Relaxed structures: YAs on ZnS(110)

The contact is strained to fit the semiconductor's face, in one or more orientations, and the learned potential PET-MAD chose the terminations. DFT then relaxed each cell, with the semiconductor's middle held.

A periodic cell with two interfaces (As28S64Y32Zn58), relaxed in r2SCAN:
182
Lattice="-7.6198 5.388 0 -3.8099 -10.776 0 -3.4837 -3.3104 39.6932" pbc="T T T"
Zn -5.715 -8.082 0
S -7.62 -6.735 0
S -3.81 -6.735 0
Zn -9.525 -2.694 0
Zn -5.715 -2.694 0
Zn -1.905 -2.694 0
S -7.62 -1.347 0
S -3.81 -1.347 0
Zn -5.715 2.694 0
S -7.62 4.041 0
S -5.715 -9.429 1.905
Zn -11.43 -5.388 1.905
Zn -7.62 -5.388 1.905
Zn -3.81 -5.388 1.905
S -9.525 -4.041 1.905
S -5.715 -4.041 1.905
S -1.905 -4.041 1.905
Zn -7.62 0 1.905
Zn -3.81 0 1.905
S -5.715 1.347 1.905
Zn -5.715 -8.082 3.81
S -7.62 -6.735 3.81
S -3.81 -6.735 3.81
Zn -9.525 -2.694 3.81
Zn -5.715 -2.694 3.81
Zn -1.905 -2.694 3.81
S -7.62 -1.347 3.81
S -3.81 -1.347 3.81
Zn -5.715 2.694 3.81
S -7.62 4.041 3.81
Zn -11.435 -5.37 5.697
Zn -7.629 -5.397 5.717
Zn -3.829 -5.387 5.677
S -9.529 -4.032 5.72
S -5.716 -4.031 5.731
S -1.912 -4.036 5.731
Zn -7.614 0.018 5.66
Zn -3.802 0.022 5.673
S -5.724 -9.406 5.751
S -5.714 1.37 5.762
S -7.627 -1.419 7.525
S -3.848 -6.787 7.559
Zn -1.869 -2.621 7.592
S -3.811 -1.345 7.606
S -7.61 4.082 7.626
Zn -5.781 -8.099 7.732
S -7.62 -6.664 7.662
Zn -9.565 -2.79 7.708
Zn -5.711 -2.743 7.688
Zn -5.69 2.783 7.652
Zn -7.562 0.24 8.994
Zn -4.056 -5.161 9.069
Zn -3.709 0.336 9.113
S -9.585 1.202 9.429
Zn -11.43 -5.213 9.481
Zn -7.663 -5.171 9.55
S -5.708 1.345 9.647
S -5.715 -9.316 9.711
S -9.572 -3.884 9.677
S -5.707 -3.849 9.698
S -11.63 -6.867 11.195
S -7.56 -6.559 11.34
Zn -9.48 -7.713 11.445
Zn -8.968 1.98 11.457
As -9.022 0.977 13.615
Y -8.017 -5.314 13.714
Y -6.111 -8.827 13.788
As -5.111 -6.153 13.799
As -10.901 -4.351 13.766
S -7.052 -2.613 13.838
S -3.379 -0.802 13.828
As -9.06 -8.12 13.87
Y -11.808 -7.013 13.896
Y -4.295 -3.49 13.94
Y -10.04 -1.724 13.927
Y -6.137 0.018 13.975
As -6.163 -8.884 16.633
As -8.053 -5.295 16.642
Y -9.013 -7.975 16.72
As -11.893 -7.075 16.711
Y -5.216 -6.189 16.712
Y -10.906 -4.388 16.701
As -4.246 -3.48 16.69
Y -7.128 -2.614 16.731
As -9.943 -1.681 16.7
Y -3.289 -0.789 16.721
As -6.174 0.083 16.703
Y -9.018 1.016 16.736
Y -6.152 -8.882 19.61
As -9.012 -7.976 19.563
Y -11.884 -7.077 19.602
As -5.195 -6.196 19.609
Y -8.047 -5.284 19.602
As -10.914 -4.39 19.602
Y -4.261 -3.494 19.626
As -7.11 -2.59 19.593
Y -9.97 -1.703 19.626
As -3.313 -0.794 19.593
Y -6.161 0.102 19.628
As -9.023 0.994 19.578
Y -8.992 -7.963 22.439
Y -7.152 -11.57 22.519
As -6.142 -8.899 22.536
As -11.899 -7.072 22.464
As -8.04 -5.262 22.499
Y -10.92 -4.428 22.494
As -4.259 -3.504 22.498
Y -7.085 -2.573 22.53
As -6.156 0.132 22.494
Y -9.03 0.998 22.479
Y -5.207 -6.199 22.551
As -9.984 -1.729 22.565
As -8.986 -7.866 25.227
Y -11.937 -7.086 25.298
As -9.019 1.044 25.344
Y -7.938 -5.138 25.436
Y -4.232 -3.519 25.426
As -7.071 -2.486 25.436
Y -9.853 -1.608 25.398
Y -6.29 0.221 25.432
As -7.204 -11.595 25.481
Y -6.235 -8.899 25.503
As -5.149 -6.253 25.52
As -10.88 -4.339 25.572
S -11.144 -5.68 27.433
Y -9.04 -7.567 27.977
Zn -5.436 -5.581 28.01
S -3.852 -3.887 28.063
S -10.189 -10.046 28.211
S -6.797 -9.209 28.151
S -7.665 -5.096 28.233
Y -7.82 -11.679 28.35
S -9.159 -1.9 29.926
S -13.051 -7.369 30
Zn -7.453 -3.443 29.993
Zn -11.152 -8.886 30.11
S -5.26 -7.067 30.108
Zn -3.495 -3.358 30.316
S -5.467 -2.068 30.297
Zn -7.098 -8.474 30.364
Zn -11.033 -2.944 30.51
S -9.248 -7.498 30.559
Zn -12.991 -6.102 31.94
S -7.25 -10.083 32.035
S -11.142 -4.633 32.047
Zn -9.158 -0.765 31.954
Zn -9.234 -11.394 32.071
S -11.156 -10.1 32.084
Zn -5.385 -5.905 32.104
S -7.31 -4.617 32.062
S -11.025 0.68 32.139
Zn -9.202 -5.913 32.202
Zn -11.119 -8.708 33.957
Zn -7.294 -8.717 33.957
S -9.205 -7.369 34.033
S -12.987 -7.324 33.954
S -5.408 -7.34 33.966
Zn -11.128 -3.305 33.986
Zn -7.284 -3.289 33.972
Zn -3.446 -3.293 33.983
S -9.209 -1.98 33.974
S -5.366 -1.958 33.998
Zn -9.198 -11.392 35.883
S -11.103 -10.045 35.883
S -7.294 -10.045 35.883
Zn -13.008 -6.004 35.883
Zn -9.198 -6.004 35.883
Zn -5.389 -6.004 35.883
S -11.103 -4.657 35.883
S -7.294 -4.657 35.883
Zn -9.198 -0.616 35.883
S -11.103 0.731 35.883
Zn -11.103 -8.698 37.788
Zn -7.294 -8.698 37.788
S -13.008 -7.351 37.788
S -9.198 -7.351 37.788
S -5.389 -7.351 37.788
Zn -11.103 -3.31 37.788
Zn -7.294 -3.31 37.788
Zn -3.484 -3.31 37.788
S -9.198 -1.963 37.788
S -5.389 -1.963 37.788

A periodic cell with two interfaces (As18S53Y22Zn46), relaxed in r2SCAN:
139
Lattice="7.6198 0 0 0 10.776 0 3.3767 2.4577 37.4041" pbc="T T T"
Zn 1.905 2.694 0
Zn 5.715 2.694 0
S 0 4.041 0
S 3.81 4.041 0
Zn 1.905 8.082 0
Zn 5.715 8.082 0
S 0 9.429 0
S 3.81 9.429 0
S 1.905 1.347 1.905
S 5.715 1.347 1.905
Zn 3.81 5.388 1.905
Zn 7.62 5.388 1.905
S 1.905 6.735 1.905
S 5.715 6.735 1.905
Zn 3.81 10.776 1.905
Zn 7.62 10.776 1.905
Zn 1.905 2.694 3.81
Zn 5.715 2.694 3.81
S 3.81 4.041 3.81
S 7.62 4.041 3.81
Zn 1.905 8.082 3.81
Zn 5.715 8.082 3.81
S 3.81 9.429 3.81
S 7.62 9.429 3.81
S 5.717 1.336 5.719
S 1.892 1.378 5.739
Zn 3.816 5.442 5.672
Zn 7.606 5.381 5.689
S 1.874 6.736 5.743
S 5.739 6.769 5.739
Zn 3.788 10.813 5.663
Zn 7.632 10.756 5.763
S 3.759 9.305 7.443
S 3.833 4.103 7.549
S 7.578 4.003 7.591
Zn 1.954 2.748 7.668
Zn 5.651 2.658 7.669
Zn 1.839 8.014 7.73
Zn 5.757 8.155 7.653
S 7.658 9.491 7.755
Zn 7.506 5.656 9.113
Zn 3.705 10.737 9.159
Zn 3.849 5.467 9.415
S 5.636 1.268 9.497
S 2.021 1.506 9.589
S 5.696 6.908 9.64
S 1.825 6.661 9.73
Zn 7.726 10.988 9.665
S 3.955 4.136 11.242
S 3.587 9.623 11.181
Y 4.045 1.516 11.809
S 7.871 10.206 11.878
S 7.074 3.319 12.046
Y 5.831 8.466 12.112
Y 1.594 4.977 12.177
As 3.69 6.804 13.438
Y 2.121 9.043 13.463
Y 5.393 4.672 13.647
As 7.567 6.8 13.819
Y 7.598 1.439 13.89
As 2.555 3.003 14.017
As 5.064 10.537 14.035
As 8.821 10.387 15.842
Y 3.789 1.369 15.917
As 6.4 3.171 15.9
Y 8.939 4.972 15.894
As 3.805 6.786 15.892
Y 6.31 8.62 15.882
Y 5.118 4.927 17.815
Y 7.609 1.37 17.877
As 2.538 3.211 17.919
As 7.624 6.779 17.852
Y 2.485 8.658 17.894
As 5.055 10.344 17.919
Y 3.738 1.325 19.808
As 6.324 3.155 19.807
Y 8.855 5.002 19.822
As 3.807 6.788 19.814
Y 6.425 8.585 19.832
As 8.893 10.395 19.833
Y 4.929 4.848 21.685
As 7.476 6.73 21.845
Y 7.622 1.447 21.859
As 2.408 3.115 21.86
As 5.273 10.407 21.864
Y 3.134 8.392 22.304
As 9.172 10.351 23.477
S 3.311 5.976 23.621
Y 3.878 12.181 23.628
Y 8.483 4.949 23.747
As 6.121 3.405 23.833
Y 6.921 8.747 23.775
S 4.533 8.467 24.899
Y 5.187 5.584 25.459
S 7.56 6.757 25.676
Zn 9.037 10.65 25.891
S 6.973 11.654 26.028
S 3.381 11.873 26.213
Zn 5.124 10.314 26.256
Zn 7.137 2.472 27.698
S 9.025 3.848 27.665
S 5.235 3.976 27.729
Zn 7.339 7.736 27.844
S 9.113 9.23 27.85
Zn 3.316 2.622 27.949
S 5.386 9.054 28.158
Zn 3.36 8.128 28.389
Zn 9.03 4.995 29.648
Zn 5.302 5.14 29.74
S 3.323 6.403 29.832
S 7.216 6.458 29.774
Zn 9.069 10.627 29.761
S 3.398 11.925 29.799
S 7.185 11.977 29.754
Zn 5.334 10.617 29.894
Zn 3.377 2.472 31.702
Zn 7.196 2.473 31.693
S 5.286 3.819 31.677
S 9.095 3.809 31.683
Zn 3.353 7.839 31.706
Zn 7.2 7.836 31.67
S 5.278 9.171 31.727
S 9.087 9.216 31.658
Zn 5.282 5.152 33.594
Zn 9.092 5.152 33.594
S 3.377 6.499 33.594
S 7.187 6.499 33.594
Zn 5.282 10.54 33.594
Zn 9.092 10.54 33.594
S 3.377 11.887 33.594
S 7.187 11.887 33.594
Zn 3.377 2.458 35.499
Zn 7.187 2.458 35.499
S 5.282 3.805 35.499
S 9.092 3.805 35.499
Zn 3.377 7.846 35.499
Zn 7.187 7.846 35.499
S 5.282 9.193 35.499
S 9.092 9.193 35.499
